Relaxed structures: Pm-3n W(100) on P63/mmc C(0001)

3 cells of W(100) on 15 of C(0001), with [011] along [11-20]; the film is strained by +3.4% and −0.5% in the plane and −0.7% along its normal. The learned potential PET-MAD placed the film on the substrate, for up to three pairs of terminations. DFT then relaxed up to 6 Å on each side of the interface, with the rest of the substrate held and the rest of the film rigid, and the same atoms of each slab alone.

The interface (C120W60), relaxed in r2SCAN+rVV10:
180
Lattice="-7.368 0 0 3.684 -10.6348 0 0 0 38.4" pbc="T T F"
C -3.703 -9.221 7.414
C -1.247 -9.221 7.414
C 1.209 -9.221 7.414
C -2.475 -8.512 7.414
C -0.019 -8.512 7.414
C 2.437 -8.512 7.414
C -2.475 -7.094 7.414
C -0.019 -7.094 7.414
C 2.437 -7.094 7.414
C -3.703 -6.386 7.414
C -1.247 -6.386 7.414
C 1.209 -6.386 7.414
C -3.703 -4.967 7.414
C -1.247 -4.967 7.414
C 1.209 -4.967 7.414
C -4.931 -4.259 7.414
C -2.475 -4.259 7.414
C -0.019 -4.259 7.414
C -4.931 -2.84 7.414
C -2.475 -2.84 7.414
C -0.019 -2.84 7.414
C -6.159 -2.132 7.414
C -3.703 -2.132 7.414
C -1.247 -2.132 7.414
C -6.159 -0.713 7.414
C -3.703 -0.713 7.414
C -1.247 -0.713 7.414
C -4.931 -0.005 7.414
C -2.475 -0.005 7.414
C -0.019 -0.005 7.414
C -2.462 -9.928 10.918
C -0.006 -9.928 10.918
C 2.45 -9.928 10.918
C -2.462 -8.51 10.917
C -0.006 -8.51 10.917
C 2.45 -8.51 10.917
C -3.69 -7.801 10.918
C -1.234 -7.801 10.918
C 1.222 -7.801 10.918
C -3.69 -6.383 10.917
C -1.234 -6.383 10.917
C 1.222 -6.383 10.917
C -4.918 -5.674 10.918
C -2.462 -5.674 10.918
C -0.006 -5.674 10.918
C -4.918 -4.256 10.917
C -2.462 -4.256 10.917
C -0.006 -4.256 10.917
C -3.69 -3.547 10.918
C -1.234 -3.547 10.918
C 1.222 -3.547 10.918
C -6.146 -2.129 10.917
C -3.69 -2.129 10.917
C -1.234 -2.129 10.917
C -4.918 -1.42 10.918
C -2.462 -1.42 10.918
C -0.006 -1.42 10.918
C -4.918 -0.002 10.917
C -2.462 -0.002 10.917
C -0.006 -0.002 10.917
C -3.682 -9.25 14.269
C -1.226 -9.251 14.271
C 1.23 -9.252 14.268
C -2.454 -8.542 14.27
C 0.002 -8.542 14.27
C 2.457 -8.541 14.269
C -2.454 -7.125 14.265
C 0.003 -7.124 14.272
C 2.46 -7.124 14.267
C -3.681 -6.414 14.261
C -1.226 -6.415 14.271
C 1.231 -6.415 14.27
C -3.681 -4.997 14.261
C -1.224 -4.997 14.271
C 1.231 -4.998 14.268
C -4.91 -4.288 14.262
C -2.453 -4.288 14.265
C 0.003 -4.287 14.271
C -4.909 -2.871 14.267
C -2.454 -2.87 14.261
C 0.002 -2.87 14.264
C -6.138 -2.161 14.268
C -3.681 -2.16 14.265
C -1.226 -2.161 14.257
C -6.139 -0.744 14.271
C -3.682 -0.743 14.268
C -1.225 -0.743 14.258
C -4.911 -0.034 14.272
C -2.453 -0.034 14.264
C 0.002 -0.033 14.266
C -4.889 -5.653 17.434
C -1.204 -2.112 17.448
C -0.017 -1.419 17.448
C 1.231 -10.63 17.525
C 0.008 -8.514 17.508
C -3.673 -7.77 17.539
C -1.215 -7.81 17.521
C -3.663 -6.363 17.457
C -4.894 -4.264 17.509
C -3.674 -2.132 17.537
C 0.007 -9.913 17.561
C 2.457 -9.926 17.63
C -2.454 -8.495 17.637
C 2.457 -8.489 17.626
C 1.235 -7.798 17.575
C -1.204 -6.399 17.585
C 1.262 -6.373 17.592
C -2.431 -5.671 17.58
C 0.034 -5.684 17.636
C -2.424 -4.24 17.624
C -6.119 -3.548 17.563
C -3.668 -3.539 17.581
C -1.204 -3.532 17.597
C -6.148 -2.116 17.642
C -4.907 -1.411 17.556
C -2.44 -1.419 17.572
C -4.906 -0.005 17.623
C -0.008 -0.005 17.567
C -2.467 -9.936 17.711
C 0.025 -4.252 17.667
W -2.519 -7.017 19.537
W 1.106 -10.513 19.813
W 1.061 -3.406 19.842
W -3.508 -9.709 19.906
W 2.018 -7.871 19.918
W -1.696 -4.287 19.923
W -3.506 -2.503 19.889
W -5.327 -0.822 19.852
W 0.186 -6.059 19.957
W -0.731 -8.703 20.9
W -4.431 -5.241 20.868
W -0.764 -1.66 20.913
W -2.592 -10.512 22.247
W -3.504 -7.845 22.203
W -1.687 -6.101 22.231
W 2.001 -9.626 22.266
W 1.095 -6.972 22.288
W 0.175 -4.322 22.283
W -2.6 -3.433 22.256
W -5.351 -2.561 22.273
W -3.527 -0.75 22.271
W -0.757 -8.75 23.435
W -4.437 -5.198 23.422
W -0.747 -1.655 23.441
W 1.084 -10.517 24.736
W -3.511 -9.621 24.735
W 1.997 -7.867 24.736
W -2.6 -6.972 24.736
W 0.173 -6.076 24.735
W -1.687 -4.322 24.736
W 1.084 -3.427 24.736
W -3.511 -2.531 24.735
W -5.371 -0.777 24.736
W -0.755 -8.744 25.968
W -4.439 -5.199 25.968
W -0.755 -1.654 25.968
W -2.597 -10.515 27.224
W 1.991 -9.63 27.242
W -3.502 -7.86 27.244
W 1.087 -6.971 27.224
W -1.693 -6.085 27.242
W 0.182 -4.315 27.244
W -2.597 -3.426 27.224
W -5.377 -2.54 27.242
W -3.502 -0.77 27.244
W -0.756 -8.746 28.488
W -4.44 -5.201 28.488
W -0.756 -1.656 28.488
W -3.523 -9.631 29.645
W 2.024 -7.864 29.646
W 0.161 -6.086 29.645
W -1.66 -4.319 29.646
W -3.523 -2.541 29.645
W -5.344 -0.774 29.646
W 1.091 -10.519 29.878
W -2.593 -6.974 29.878
W 1.091 -3.429 29.878
W -0.756 -8.752 30.845
W -4.44 -5.207 30.845
W -0.756 -1.662 30.845

The strained slab of Pm-3n W(100) alone (W60), relaxed in r2SCAN+rVV10:
60
Lattice="-7.368 0 0 3.684 -10.6348 0 0 0 24" pbc="T T F"
W 1.058 -10.511 6.482
W -2.626 -6.966 6.482
W 1.058 -3.421 6.482
W -3.555 -9.598 6.581
W 1.991 -7.881 6.583
W 0.129 -6.053 6.581
W -1.693 -4.336 6.583
W -3.555 -2.508 6.581
W -5.377 -0.791 6.583
W -0.785 -8.737 7.427
W -4.469 -5.192 7.427
W -0.785 -1.647 7.427
W -2.627 -10.51 8.911
W 1.974 -9.643 8.915
W -3.545 -7.833 8.915
W 1.057 -6.965 8.911
W -1.71 -6.098 8.915
W 0.139 -4.288 8.915
W -2.627 -3.42 8.911
W -5.394 -2.554 8.915
W -3.545 -0.743 8.915
W -0.785 -8.738 10.069
W -4.469 -5.193 10.069
W -0.785 -1.648 10.069
W 1.056 -10.511 11.377
W -3.539 -9.615 11.376
W 1.969 -7.861 11.377
W -2.628 -6.966 11.377
W 0.145 -6.07 11.376
W -1.715 -4.316 11.377
W 1.056 -3.421 11.377
W -3.539 -2.525 11.376
W -5.399 -0.771 11.377
W -0.783 -8.738 12.608
W -4.467 -5.193 12.608
W -0.783 -1.648 12.608
W -2.626 -10.509 13.865
W 1.963 -9.624 13.882
W -3.531 -7.854 13.885
W 1.058 -6.965 13.865
W -1.721 -6.079 13.882
W 0.153 -4.309 13.885
W -2.626 -3.42 13.865
W -5.405 -2.534 13.882
W -3.531 -0.764 13.885
W -0.784 -8.74 15.128
W -4.468 -5.195 15.128
W -0.784 -1.65 15.128
W -3.551 -9.625 16.286
W 1.995 -7.858 16.287
W 0.133 -6.08 16.286
W -1.689 -4.313 16.287
W -3.551 -2.535 16.286
W -5.373 -0.768 16.287
W 1.063 -10.513 16.519
W -2.621 -6.968 16.519
W 1.063 -3.423 16.519
W -0.784 -8.746 17.485
W -4.468 -5.201 17.485
W -0.784 -1.656 17.485

The strained slab of Pm-3n W(100) alone (W60), relaxed in r2SCAN+rVV10:
60
Lattice="-7.368 0 0 3.684 -10.6348 0 0 0 24" pbc="T T F"
W -2.659 -7.861 6.519
W 1.025 -4.316 6.519
W -2.659 -0.77 6.519
W 2.866 -9.634 7.541
W -0.818 -6.089 7.541
W -4.502 -2.544 7.541
W -1.74 -10.523 7.669
W 0.103 -8.747 7.668
W 1.944 -6.978 7.669
W -3.581 -5.202 7.668
W -1.74 -3.433 7.669
W 0.103 -1.657 7.668
W -2.66 -7.862 8.88
W 1.024 -4.317 8.88
W -2.66 -0.773 8.88
W -3.585 -10.52 10.091
W -0.818 -9.635 10.137
W 1.95 -8.75 10.091
W 0.099 -6.975 10.091
W -4.502 -6.09 10.137
W -1.734 -5.205 10.091
W -3.585 -3.431 10.091
W -0.818 -2.545 10.137
W -5.418 -1.66 10.091
W -2.659 -7.862 11.415
W 1.025 -4.317 11.415
W -2.659 -0.772 11.415
W -1.73 -10.533 12.611
W 2.867 -9.635 12.613
W 0.091 -8.74 12.614
W 1.954 -6.989 12.611
W -0.817 -6.09 12.613
W -3.593 -5.195 12.614
W -1.73 -3.444 12.611
W -4.501 -2.545 12.613
W 0.091 -1.65 12.614
W -2.659 -7.863 13.916
W 1.025 -4.318 13.916
W -2.659 -0.773 13.916
W -3.588 -10.521 15.063
W -0.815 -9.637 15.066
W 1.96 -8.756 15.065
W 0.096 -6.976 15.063
W -4.499 -6.092 15.066
W -1.724 -5.211 15.065
W -3.588 -3.431 15.063
W -0.815 -2.547 15.066
W -5.408 -1.666 15.065
W -2.657 -7.866 16.551
W 1.027 -4.321 16.551
W -2.657 -0.776 16.551
W -1.728 -10.527 17.375
W 0.093 -8.741 17.37
W 1.956 -6.982 17.375
W -3.591 -5.196 17.37
W -1.728 -3.437 17.375
W 0.093 -1.651 17.37
W 2.869 -9.626 17.475
W -0.815 -6.081 17.475
W -4.499 -2.536 17.475
